Relaxed point defects in Al2Ge2O7 (C2/c)

Each is one defect in a periodic cell, named by the atoms that it adds and removes. Nearby atoms may have rearranged, and its site needn't be the most stable one. Unless it was free, the lattice is the bulk crystal's, which may come from another functional.

One interstitial H atom (Al16Ge16HO56, charge +1), loosely relaxed in r2SCAN:
89
Lattice="-3.7451 0 -9.1058 7.1594 -7.742 0.0099 -7.1594 -7.742 -0.0099" pbc="T T T"
Al -8.647 -8.321 -8.982
Al -4.996 -12.253 -8.943
Al -1.486 -8.307 -8.924
Al -5.027 -4.472 -8.92
O -6.098 -11.098 -8.255
O -9.759 -7.202 -8.274
O -3.357 -12.241 -8.166
O -6.994 -8.366 -8.198
O 0.181 -8.396 -8.181
O -2.597 -7.212 -8.155
O -3.368 -4.484 -8.176
O -6.148 -3.396 -8.144
O -2.234 -9.793 -7.951
O -2.074 -2.102 -7.964
O -5.653 -6.011 -7.946
O 1.5 -5.999 -7.947
Ge -6.321 -9.723 -7.3
Ge -2.603 -13.561 -7.243
Ge 0.99 -9.668 -7.234
Ge -2.578 -5.762 -7.225
O 2.571 -8.987 -6.867
O -0.989 -5.12 -6.843
O -1.018 -13.018 -6.695
O -4.757 -8.945 -6.635
Ge -3.013 -1.905 -6.453
Ge -3.025 -9.606 -6.386
Ge -6.547 -5.83 -6.425
Ge 0.581 -5.806 -6.43
H -5.242 -8.188 -6.024
O -7.167 -9.896 -5.759
O -3.546 -13.721 -5.74
O 0.067 -9.858 -5.716
O -3.502 -5.97 -5.706
O -6.422 -7.376 -5.559
O -3.079 -11.062 -5.5
O -2.219 -8.328 -5.485
O 0.558 -7.221 -5.456
O 1.345 -4.489 -5.507
O -3.051 -3.33 -5.49
O -2.21 -0.596 -5.543
O -5.817 -4.559 -5.435
Al -4.161 -12.206 -4.758
Al -7.723 -8.344 -4.776
Al -0.548 -8.335 -4.726
Al -4.136 -4.449 -4.728
Al 0.416 -11.014 -4.353
Al 4.021 -7.124 -4.379
Al 0.403 -3.292 -4.377
Al -3.121 -7.097 -4.32
O -1.434 -14.804 -3.72
O -4.273 -8.264 -3.73
O -0.711 -4.401 -3.656
O -0.737 -12.084 -3.629
O -5.093 -10.973 -3.65
O 2.078 -10.977 -3.611
O 2.941 -8.256 -3.633
O -1.477 -7.127 -3.584
O -0.198 -9.489 -3.374
O -3.756 -5.6 -3.366
O 3.388 -5.615 -3.39
O -0.223 -1.763 -3.416
Ge -0.709 -13.531 -2.7
Ge -4.311 -9.67 -2.721
Ge 2.872 -9.683 -2.677
Ge -0.692 -5.812 -2.675
O -2.731 -10.311 -2.301
O 0.886 -6.465 -2.271
O -6.271 -6.428 -2.343
O -2.722 -2.644 -2.296
Ge -1.138 -9.705 -1.874
Ge -4.705 -5.782 -1.866
Ge 2.463 -5.793 -1.874
Ge -1.15 -1.966 -1.901
O -1.636 -13.398 -1.187
O -5.254 -9.482 -1.22
O 1.952 -9.502 -1.157
O -1.625 -5.643 -1.165
O -0.347 -11.023 -0.97
O 5.975 -8.27 -0.95
O -3.928 -7.119 -0.978
O 3.209 -7.091 -0.914
O 2.431 -4.36 -0.924
O -0.368 -3.25 -0.947
O 2.441 -12.135 -0.845
O -1.153 -8.32 -0.842
Al 1.29 -11.007 -0.192
Al 4.875 -7.166 -0.192
Al -2.272 -7.15 -0.221
Al 1.294 -3.266 -0.211

One interstitial H atom (Al16Ge16HO56, charge -1), loosely relaxed in r2SCAN:
89
Lattice="-3.7451 0 -9.1058 7.1594 -7.742 0.0099 -7.1594 -7.742 -0.0099" pbc="T T T"
Al -8.629 -8.392 -8.966
Al -1.472 -8.343 -8.894
Al -5.078 -4.474 -8.897
Al -4.927 -12.26 -8.839
O -10.115 -7.504 -8.726
H -3.746 -0.303 -8.738
O -6.186 -3.288 -8.28
O -6.086 -11.135 -8.162
O -6.976 -8.415 -8.186
O -2.604 -7.206 -8.225
O -3.284 -12.265 -8.104
O 0.169 -8.323 -8.104
O -3.423 -4.5 -8.132
O -2.084 -9.842 -7.908
O 1.487 -6.011 -7.917
O -5.799 -5.934 -7.933
O -2.046 -2.179 -7.913
Ge -2.234 -13.564 -7.188
Ge -6.15 -9.681 -7.245
Ge 0.978 -9.655 -7.237
Ge -2.607 -5.803 -7.225
O 2.611 -9.055 -6.93
O -4.583 -8.977 -6.856
O -1.018 -5.165 -6.826
O -0.974 -12.333 -6.421
Ge -3.017 -9.654 -6.401
Ge 0.573 -5.798 -6.409
Ge -6.731 -5.66 -6.403
Ge -2.993 -1.97 -6.414
O -3.46 -13.691 -5.71
O -7.057 -9.835 -5.714
O 0.142 -9.799 -5.681
O -3.496 -5.996 -5.696
O -2.194 -8.345 -5.508
O -6.674 -7.144 -5.49
O -5.739 -4.483 -5.475
O 1.344 -4.49 -5.487
O -2.237 -0.659 -5.486
O 0.571 -7.186 -5.391
O -3.011 -3.367 -5.418
O -3.115 -10.961 -5.301
Al -4.138 -12.254 -4.772
Al -7.729 -8.313 -4.763
Al -0.548 -8.329 -4.713
Al -4.133 -4.485 -4.704
Al 0.419 -11.044 -4.385
Al -3.152 -7.168 -4.357
Al 3.988 -7.137 -4.383
Al 0.425 -3.278 -4.354
O -4.241 -8.328 -3.657
O -1.518 -14.86 -3.612
O -0.68 -12.1 -3.554
O -5.113 -11.06 -3.563
O 2.068 -10.999 -3.582
O 2.891 -8.276 -3.636
O -1.504 -7.121 -3.6
O -0.708 -4.39 -3.636
O -0.221 -9.507 -3.366
O -3.783 -5.663 -3.364
O 3.358 -5.639 -3.357
O -0.227 -1.755 -3.387
Ge -0.725 -13.57 -2.675
Ge -4.264 -9.763 -2.701
Ge 2.853 -9.702 -2.666
Ge -0.738 -5.817 -2.67
O -6.287 -6.5 -2.388
O 0.839 -6.488 -2.281
O -2.732 -2.678 -2.338
O -2.699 -10.407 -2.234
Ge -4.744 -5.845 -1.866
Ge 2.415 -5.834 -1.867
Ge -1.174 -2.005 -1.899
Ge -1.124 -9.727 -1.841
O -5.183 -9.591 -1.182
O -1.601 -13.398 -1.129
O 1.966 -9.525 -1.129
O -1.648 -5.646 -1.146
O 2.434 -12.153 -0.907
O -0.323 -10.997 -0.887
O -1.199 -8.282 -0.897
O 5.83 -8.347 -0.9
O -3.961 -7.14 -0.929
O 3.191 -7.135 -0.934
O -0.36 -3.266 -0.938
O 2.398 -4.472 -0.82
Al -2.311 -7.156 -0.158
Al 4.825 -7.125 -0.183
Al 1.295 -3.309 -0.175
Al 1.328 -11.063 -0.12

One interstitial H atom (Al16Ge16HO56, atomic moments summing to 0.8 μB), loosely relaxed in r2SCAN:
89
Lattice="-3.7451 0 -9.1058 7.1594 -7.742 0.0099 -7.1594 -7.742 -0.0099" pbc="T T T"
H -10.809 -7.717 -9.076
Al -8.573 -8.416 -8.973
Al -5.003 -12.24 -8.878
Al -1.481 -8.372 -8.891
Al -5.046 -4.471 -8.898
O -9.975 -7.363 -8.664
O -6.119 -11.095 -8.179
O -2.585 -7.222 -8.208
O -6.148 -3.322 -8.217
O -3.348 -12.313 -8.141
O -6.97 -8.375 -8.145
O 0.18 -8.37 -8.138
O -3.392 -4.504 -8.137
O -2.104 -9.875 -7.909
O -5.709 -5.968 -7.924
O 1.459 -5.999 -7.923
O -2.062 -2.143 -7.919
Ge -2.478 -13.621 -7.209
Ge -6.161 -9.669 -7.215
Ge 0.991 -9.661 -7.213
Ge -2.604 -5.815 -7.22
O 2.599 -9.027 -6.865
O -4.592 -8.991 -6.803
O -1.027 -5.153 -6.814
O -0.994 -12.615 -6.745
Ge -3.02 -9.676 -6.391
Ge 0.554 -5.8 -6.399
Ge -6.643 -5.715 -6.412
Ge -3 -1.961 -6.405
O -3.552 -13.733 -5.708
O -7.087 -9.838 -5.697
O 0.1 -9.841 -5.683
O -3.512 -5.999 -5.7
O -2.212 -8.374 -5.481
O -6.673 -7.16 -5.465
O -5.772 -4.475 -5.473
O 1.324 -4.493 -5.475
O -2.238 -0.636 -5.493
O -3.071 -11.056 -5.376
O 0.55 -7.217 -5.425
O -3.016 -3.361 -5.413
Al -4.168 -12.242 -4.749
Al -7.74 -8.319 -4.74
Al -0.56 -8.343 -4.709
Al -4.137 -4.487 -4.71
Al -3.159 -7.169 -4.355
Al 3.971 -7.154 -4.358
Al 0.443 -11.02 -4.339
Al 0.409 -3.275 -4.341
O -4.273 -8.305 -3.653
O 2.859 -8.29 -3.651
O -1.533 -14.873 -3.586
O -0.697 -12.132 -3.641
O -5.103 -11.036 -3.584
O 2.094 -11.01 -3.564
O -1.507 -7.127 -3.593
O -0.726 -4.379 -3.622
O -0.202 -9.509 -3.353
O -3.791 -5.662 -3.367
O 3.357 -5.641 -3.359
O -0.217 -1.74 -3.358
Ge -0.737 -13.555 -2.682
Ge -4.267 -9.741 -2.703
Ge -0.735 -5.816 -2.674
Ge 2.848 -9.688 -2.648
O -2.694 -10.377 -2.256
O -6.308 -6.484 -2.329
O 0.844 -6.482 -2.287
O -2.716 -2.546 -2.214
Ge -4.733 -5.854 -1.862
Ge 2.422 -5.844 -1.862
Ge -1.118 -9.717 -1.833
Ge -1.12 -1.939 -1.838
O -5.191 -9.578 -1.183
O -1.642 -13.394 -1.15
O 1.927 -9.538 -1.131
O -1.635 -5.64 -1.145
O 3.199 -7.169 -0.954
O 2.438 -12.18 -0.877
O -0.338 -11.024 -0.907
O -1.164 -8.295 -0.861
O -3.921 -7.153 -0.943
O -0.345 -3.244 -0.916
O 6.018 -8.267 -0.797
O 2.422 -4.464 -0.836
Al -2.271 -7.15 -0.165
Al 4.814 -7.136 -0.17
Al 1.313 -3.317 -0.162
Al 1.316 -11.081 -0.133
